Relaxed structures: P63/m PrBr3(10-10) on P2/c GdTaO4(010)

3 cells of PrBr3(10-10) on 4 of GdTaO4(010), with [1-210] along [10-1]; the film is strained by +4.9% and −2.0% in the plane and −2.2% along its normal. The learned potential PET-MAD placed the film on the substrate, for up to three pairs of terminations. DFT then relaxed up to 6 Å on each side of the interface, with the rest of the substrate held and the rest of the film rigid, and the same atoms of each slab alone.

The interface (54 Br, 32 Gd, 128 O, 18 Pr and 32 Ta atoms), relaxed in r2SCAN+rVV10:
264
Lattice="5.7599 5.2896 0 -9.0441 10.5791 0 0 0 56" pbc="T T F"
O -1.125 2.881 7.332
O -3.088 5.063 7.33
O 2.053 5.063 7.33
O -5.646 8.17 7.332
O -0.505 8.17 7.332
O -7.611 10.352 7.33
O -2.47 10.352 7.33
O -5.027 13.46 7.332
Gd 0.153 1.325 8.287
Gd -4.369 6.614 8.287
Gd 0.772 6.614 8.287
Gd -3.75 11.904 8.287
Ta -2.109 3.969 8.436
Ta 3.032 3.969 8.436
Ta -6.631 9.259 8.436
Ta -1.49 9.259 8.436
O 1.66 2.725 9.174
O -0.734 5.21 9.177
O 4.407 5.21 9.177
O -2.862 8.015 9.174
O 2.279 8.015 9.174
O -5.256 10.5 9.177
O -0.115 10.5 9.177
O -2.243 13.304 9.174
O -1.086 2.581 9.983
O -3.129 5.353 9.982
O 2.012 5.353 9.982
O -5.608 7.87 9.983
O -0.467 7.87 9.983
O -7.651 10.642 9.982
O -2.51 10.642 9.982
O -4.989 13.16 9.983
Ta -1.797 6.612 10.67
Ta 3.344 6.612 10.67
Ta -6.319 11.901 10.67
Ta -1.179 11.901 10.67
Gd 0.464 3.968 11.021
Gd -4.058 9.258 11.021
Gd 1.083 9.258 11.021
Gd -3.439 14.547 11.021
O 1.541 2.136 11.852
O -0.615 5.798 11.854
O 4.526 5.798 11.854
O -2.981 7.426 11.852
O 2.16 7.426 11.852
O -5.137 11.087 11.854
O 0.004 11.087 11.854
O -2.362 12.716 11.852
O -0.925 3.185 12.745
O -3.288 4.75 12.745
O 1.853 4.75 12.745
O -5.447 8.474 12.745
O -0.306 8.474 12.745
O -7.81 10.039 12.745
O -2.669 10.039 12.745
O -4.828 13.764 12.745
Gd 0.155 1.322 13.572
Gd -4.367 6.612 13.572
Gd 0.774 6.612 13.572
Gd -3.748 11.902 13.572
Ta -2.106 3.967 13.965
Ta 3.035 3.967 13.965
Ta -6.628 9.257 13.965
Ta -1.487 9.257 13.965
O 1.701 2.69 14.682
O -0.772 5.245 14.682
O 4.369 5.245 14.682
O -2.821 7.979 14.682
O 2.32 7.979 14.682
O -5.294 10.534 14.682
O -0.153 10.534 14.682
O -2.202 13.269 14.682
O -1.082 2.6 15.356
O -3.131 5.334 15.356
O 2.01 5.334 15.356
O -5.604 7.89 15.356
O -0.463 7.89 15.356
O -7.653 10.624 15.356
O -2.512 10.624 15.356
O -4.985 13.179 15.356
Ta -1.797 6.612 16.074
Ta 3.344 6.612 16.074
Ta -6.319 11.902 16.074
Ta -1.178 11.902 16.074
Gd 0.464 3.967 16.467
Gd -4.058 9.257 16.467
Gd 1.083 9.257 16.467
Gd -3.439 14.546 16.467
O 1.544 2.105 17.294
O -0.615 5.829 17.294
O 4.526 5.829 17.294
O -2.978 7.395 17.294
O 2.163 7.395 17.294
O -5.137 11.119 17.294
O 0.004 11.119 17.294
O -2.359 12.684 17.294
O -0.925 3.185 18.207
O -3.288 4.75 18.207
O 1.853 4.75 18.207
O -5.447 8.474 18.207
O -0.306 8.474 18.207
O -7.81 10.039 18.207
O -2.669 10.039 18.207
O -4.828 13.764 18.207
Gd 0.155 1.322 19.033
Gd -4.367 6.612 19.033
Gd 0.774 6.612 19.033
Gd -3.748 11.902 19.033
Ta -2.106 3.967 19.427
Ta 3.035 3.967 19.427
Ta -6.628 9.257 19.427
Ta -1.487 9.257 19.427
O 1.701 2.69 20.144
O -0.772 5.245 20.144
O 4.369 5.245 20.144
O -2.821 7.979 20.144
O 2.32 7.979 20.144
O -5.294 10.534 20.144
O -0.153 10.534 20.144
O -2.202 13.269 20.144
O -1.082 2.6 20.818
O -3.131 5.334 20.818
O 2.01 5.334 20.818
O -5.604 7.89 20.818
O -0.463 7.89 20.818
O -7.653 10.624 20.818
O -2.512 10.624 20.818
O -4.985 13.179 20.818
Ta -1.797 6.612 21.536
Ta 3.344 6.612 21.536
Ta -6.319 11.902 21.536
Ta -1.178 11.902 21.536
Gd 0.464 3.967 21.929
Gd -4.058 9.257 21.929
Gd 1.083 9.257 21.929
Gd -3.439 14.546 21.929
O 1.544 2.105 22.755
O -0.615 5.829 22.755
O 4.526 5.829 22.755
O -2.978 7.395 22.755
O 2.163 7.395 22.755
O -5.137 11.119 22.755
O 0.004 11.119 22.755
O -2.359 12.684 22.755
O -0.329 8.448 23.619
O -2.664 10.062 23.644
O -0.933 3.16 23.684
O 1.867 4.742 23.669
O -3.267 4.782 23.687
O -5.465 8.469 23.693
O -7.796 10.067 23.71
O -4.839 13.748 23.692
Gd 0.16 1.318 24.545
Gd -4.395 6.625 24.503
Gd 0.806 6.603 24.473
Gd -3.757 11.907 24.525
Ta -1.474 9.275 24.827
Ta -2.107 3.949 24.875
Ta 3.029 3.958 24.905
Ta -6.628 9.264 24.915
O 2.328 7.997 25.528
O -0.154 10.514 25.507
O 1.694 2.699 25.621
O -0.779 5.236 25.607
O 4.357 5.237 25.578
O -2.808 7.996 25.592
O -5.297 10.518 25.617
O -2.203 13.298 25.586
O -0.382 7.86 26.214
O 1.949 5.344 26.292
O -2.559 10.647 26.273
O -1.074 2.578 26.373
O -3.181 5.384 26.381
O -5.57 7.841 26.363
O -7.666 10.678 26.421
O -4.953 13.16 26.359
Ta -1.75 6.643 26.91
Ta 3.296 6.572 27.092
Ta -1.225 11.871 27.085
Ta -6.284 11.936 27.162
Gd 1.062 9.233 27.291
Gd -4.045 9.255 27.326
Gd 0.446 3.967 27.355
Gd -3.425 14.56 27.39
O 2.086 7.478 28.128
O -0.416 10.61 28.145
O 4.138 5.429 28.232
O -2.287 12.82 28.215
O 1.886 2.536 28.302
O -0.85 5.754 28.281
O -2.485 7.704 28.268
O -5.164 10.954 28.25
Br -1.238 3.17 29.577
Br -5.03 7.695 29.569
Br -7.768 10.479 29.814
Pr -1.985 6.54 30.351
Br -2.258 9.646 30.75
Br 1.006 5.697 30.804
Br 1.52 9.757 30.941
Br -5.152 12.886 30.952
Pr 0.905 2.556 31.371
Pr -5.266 9.843 31.448
Br 4.354 5.792 31.682
Br -1.754 12.996 31.717
Br -4.196 7.416 33.024
Br -1.289 3.83 33.063
Br -0.675 7.636 33.185
Pr 2.3 7.086 33.423
Pr -0.701 10.711 33.38
Br -7.272 10.973 33.367
Pr -3.825 14.136 33.536
Br 2.173 3.948 33.759
Br -3.774 10.982 33.783
Br 4.674 6.151 35.122
Br 1.659 9.678 35.122
Br -1.356 13.204 35.122
Br 1.305 6.27 36.278
Br -1.709 9.796 36.278
Br -4.724 13.323 36.278
Br -1.989 3.193 37.7
Br -5.004 6.72 37.7
Br -8.019 10.246 37.7
Pr 3.741 5.327 37.942
Pr 0.726 8.853 37.942
Pr -2.289 12.38 37.942
Br 1.468 3.256 38.275
Br -1.547 6.782 38.275
Br -4.562 10.308 38.275
Br 1.628 6.521 39.843
Br -1.387 10.047 39.843
Br -4.402 13.574 39.843
Pr -0.646 4.449 40.176
Pr -3.661 7.976 40.176
Pr -6.676 11.502 40.176
Br -0.677 1.297 40.419
Br -3.691 4.824 40.419
Br -6.706 8.35 40.419
Br 1.794 3.507 41.841
Br -1.221 7.033 41.841
Br -4.236 10.559 41.841
Br -1.575 3.625 42.997
Br -4.589 7.152 42.997
Br -7.604 10.678 42.997
Br 0.871 5.82 44.47
Br -2.143 9.346 44.47
Br -5.158 12.873 44.47
Pr 0.842 2.67 44.687
Pr -2.172 6.196 44.687
Pr -5.187 9.722 44.687
Br 4.329 5.89 44.987
Br 1.314 9.417 44.987
Br -1.7 12.943 44.987
Br -1.285 3.856 46.611
Br -4.299 7.382 46.611
Br -7.314 10.909 46.611
Pr 2.249 7.116 46.931
Pr -0.766 10.643 46.931
Pr -3.78 14.169 46.931
Br 2.179 3.874 47.213
Br -0.835 7.4 47.213
Br -3.85 10.926 47.213
Br 4.435 5.978 48.694
Br 1.42 9.504 48.694
Br -1.594 13.031 48.694

The strained slab of P63/m PrBr3(10-10) alone (54 Br and 18 Pr atoms), relaxed in r2SCAN+rVV10:
72
Lattice="5.7599 5.2896 0 -9.0441 10.5791 0 0 0 33.6" pbc="T T F"
Br -1.286 3.841 7.227
Br -4.301 7.367 7.228
Br -7.316 10.893 7.227
Br 0.946 5.944 8.677
Br -2.069 9.47 8.677
Br -5.084 12.996 8.676
Pr 0.879 2.696 8.993
Pr -2.136 6.223 8.993
Pr -5.151 9.749 8.993
Br 4.417 5.964 9.263
Br 1.402 9.491 9.263
Br -1.612 13.017 9.263
Br -1.202 3.92 10.917
Br -4.217 7.446 10.917
Br -7.232 10.973 10.917
Pr 2.283 7.151 11.177
Pr -0.731 10.677 11.176
Pr -3.746 14.204 11.176
Br 2.255 3.998 11.405
Br -0.759 7.524 11.406
Br -3.774 11.051 11.406
Br 4.702 6.195 12.862
Br 1.688 9.721 12.862
Br -1.327 13.247 12.862
Br 1.334 6.313 14.017
Br -1.681 9.839 14.017
Br -4.695 13.366 14.017
Br -1.961 3.236 15.44
Br -4.975 6.763 15.44
Br -7.99 10.289 15.44
Pr 3.769 5.37 15.682
Pr 0.755 8.896 15.682
Pr -2.26 12.423 15.682
Br 1.496 3.299 16.015
Br -1.518 6.825 16.015
Br -4.533 10.351 16.015
Br 1.656 6.564 17.583
Br -1.358 10.09 17.583
Br -4.373 13.617 17.583
Pr -0.618 4.492 17.916
Pr -3.632 8.019 17.916
Pr -6.647 11.545 17.916
Br -0.648 1.34 18.159
Br -3.663 4.867 18.159
Br -6.677 8.393 18.159
Br 1.822 3.55 19.581
Br -1.192 7.076 19.581
Br -4.207 10.603 19.581
Br -1.546 3.668 20.737
Br -4.561 7.195 20.737
Br -7.575 10.721 20.737
Br 0.9 5.863 22.21
Br -2.115 9.389 22.21
Br -5.129 12.916 22.21
Pr 0.871 2.713 22.427
Pr -2.144 6.239 22.427
Pr -5.158 9.765 22.427
Br 4.358 5.934 22.727
Br 1.343 9.46 22.727
Br -1.672 12.986 22.727
Br -1.256 3.899 24.351
Br -4.271 7.425 24.351
Br -7.285 10.952 24.351
Pr 2.278 7.159 24.671
Pr -0.737 10.686 24.671
Pr -3.752 14.212 24.671
Br 2.208 3.917 24.953
Br -0.806 7.443 24.953
Br -3.821 10.97 24.953
Br 4.464 6.021 26.434
Br 1.449 9.547 26.434
Br -1.566 13.074 26.434
